Relaxed point defects in Ag6SiSO8 (I41/amd)

Each is one defect in a periodic cell, named by the atoms that it adds and removes. Nearby atoms may have rearranged, and its site needn't be the most stable one. Unless it was free, the lattice is the bulk crystal's, which may come from another functional.

Ge in place of one Si atom (Ag60GeO80S10Si9), relaxed in r2SCAN:
160
Lattice="10.4006 3.4669 -9.0276 -3.4669 10.4006 -9.0276 10.4006 3.4669 9.0276" pbc="T T T"
Si 6.932 12.129 -15.795
O 6.931 13.489 -14.871
Ag 5.199 10.697 -13.54
Ag 8.666 10.699 -13.542
Ag 8.666 13.572 -13.549
O 3.467 10.775 -12.208
O 10.4 10.784 -12.213
O 10.403 13.507 -12.229
O 8.142 8.667 -12.14
O 12.655 15.598 -12.136
Ag 6.928 12.139 -11.577
S 6.929 8.667 -11.29
Si 3.468 12.136 -11.284
Si 10.402 12.151 -11.299
S 13.866 15.6 -11.283
Ag 10.4 8.668 -11.001
O 6.926 7.456 -10.438
O 6.928 9.88 -10.44
O 2.107 12.134 -10.361
O 4.826 12.134 -10.356
O 9.041 12.157 -10.376
O 11.758 12.155 -10.369
O 13.867 14.389 -10.43
Ag 8.959 6.906 -9.057
Ag 11.845 6.907 -9.054
Ag 8.96 10.429 -9.056
Ag 11.845 10.426 -9.054
Ag 4.906 6.939 -9.02
Ag -2.03 10.391 -9.026
Ag 2.034 10.401 -9.03
Ag 4.904 10.402 -9.025
Ag 8.962 13.876 -9.028
Ag 11.839 13.875 -9.028
O 8.929 8.669 -7.772
O 11.873 8.665 -7.763
O -2.108 8.664 -7.691
O 2.105 8.668 -7.7
O 4.822 8.669 -7.694
O 15.975 15.601 -7.696
O 6.932 3.985 -7.623
O 6.933 6.407 -7.623
O 0.007 10.919 -7.624
O 6.93 10.93 -7.624
O 13.873 10.93 -7.622
O 6.931 13.352 -7.623
O 13.873 13.351 -7.623
Ag 3.467 5.202 -7.056
Ag 10.401 5.172 -7.074
Ag 3.467 12.134 -7.06
Ag 10.402 12.162 -7.071
S 6.931 5.197 -6.77
Si 3.462 8.666 -6.771
Ge 10.398 8.666 -6.771
S 6.93 12.14 -6.771
S 13.873 12.141 -6.769
Ag 0 8.668 -6.486
Ag 6.907 8.669 -6.467
Ag 13.897 8.667 -6.468
Ag 13.868 15.601 -6.482
O 1.213 5.202 -5.919
O 5.719 5.197 -5.919
O 8.141 5.196 -5.917
O 12.665 5.198 -5.92
O 5.718 12.14 -5.919
O 8.141 12.14 -5.919
O 12.663 12.141 -5.916
O 15.085 12.14 -5.918
O 10.398 7.194 -5.771
O 3.464 7.309 -5.842
O 3.467 10.028 -5.848
O 10.402 10.138 -5.773
O 10.404 14.246 -5.84
O 17.333 14.238 -5.84
Ag 5.203 3.167 -4.517
Ag 8.664 3.172 -4.516
Ag 1.732 7.234 -4.514
Ag 5.192 7.23 -4.511
Ag 8.639 7.223 -4.483
Ag 12.158 7.223 -4.483
Ag 15.611 7.225 -4.509
Ag 1.736 10.108 -4.522
Ag 5.193 10.107 -4.513
Ag 8.641 10.111 -4.488
Ag 12.162 10.109 -4.485
Ag 15.611 10.105 -4.514
Ag 8.673 14.161 -4.516
Ag 12.135 14.164 -4.511
O 0.001 3.085 -3.19
O 6.933 3.093 -3.186
O 6.913 7.308 -3.166
O 13.889 7.31 -3.168
O 6.913 10.025 -3.171
O 13.89 10.027 -3.173
O 2.256 5.199 -3.113
O 4.679 5.197 -3.117
O 9.186 5.194 -3.101
O 11.61 5.192 -3.1
O 4.676 12.134 -3.109
O 9.189 12.138 -3.1
O 11.613 12.137 -3.1
O 16.119 12.134 -3.117
Ag 3.471 1.729 -2.548
Ag 3.467 8.67 -2.546
Ag 10.399 8.667 -2.541
Ag 17.332 8.663 -2.545
S 3.469 5.198 -2.264
S 10.397 5.195 -2.25
Si 6.92 8.668 -2.241
Si 13.885 8.67 -2.243
S 10.4 12.136 -2.249
Ag 6.929 5.194 -1.967
Ag 13.87 5.2 -1.967
Ag 6.93 12.135 -1.968
Ag 13.871 12.138 -1.966
O 3.47 3.987 -1.412
O 10.397 3.986 -1.395
O 3.471 6.41 -1.413
O 10.398 6.408 -1.4
O 17.331 6.41 -1.403
O 10.399 10.923 -1.399
O 10.401 13.347 -1.396
O 1.359 1.712 -1.342
O 19.443 8.646 -1.348
O 5.562 8.667 -1.317
O 8.285 8.667 -1.323
O 12.517 8.669 -1.331
O 15.239 8.668 -1.312
Ag 5.499 3.465 -0.001
Ag 8.37 3.466 0.002
Ag 5.493 6.929 0.004
Ag 8.366 6.931 0.004
Ag 12.434 6.936 0
Ag 15.304 6.933 0.009
Ag 19.362 6.924 -0.005
Ag 5.496 10.404 0.005
Ag 8.367 10.402 0.003
Ag 12.435 10.401 0.001
O 5.58 5.197 1.327
O 8.298 5.198 1.334
O 12.51 5.204 1.331
O 15.229 5.2 1.336
O 3.475 2.94 1.402
O 10.403 7.458 1.404
O 10.403 9.879 1.403
Ag 6.936 8.667 1.971
S 3.475 1.73 2.255
Si 6.937 5.197 2.256
Si 13.868 5.202 2.259
S 10.403 8.669 2.256
Ag 10.403 5.201 2.545
O 4.686 1.731 3.108
O 9.191 8.669 3.108
O 6.935 3.84 3.184
O 6.937 6.559 3.179
O 13.869 6.563 3.182
Ag 8.664 3.764 4.511
Ag 8.668 6.636 4.511
Ag 12.136 6.637 4.511
O 10.401 3.829 5.83
Si 10.403 5.187 6.756
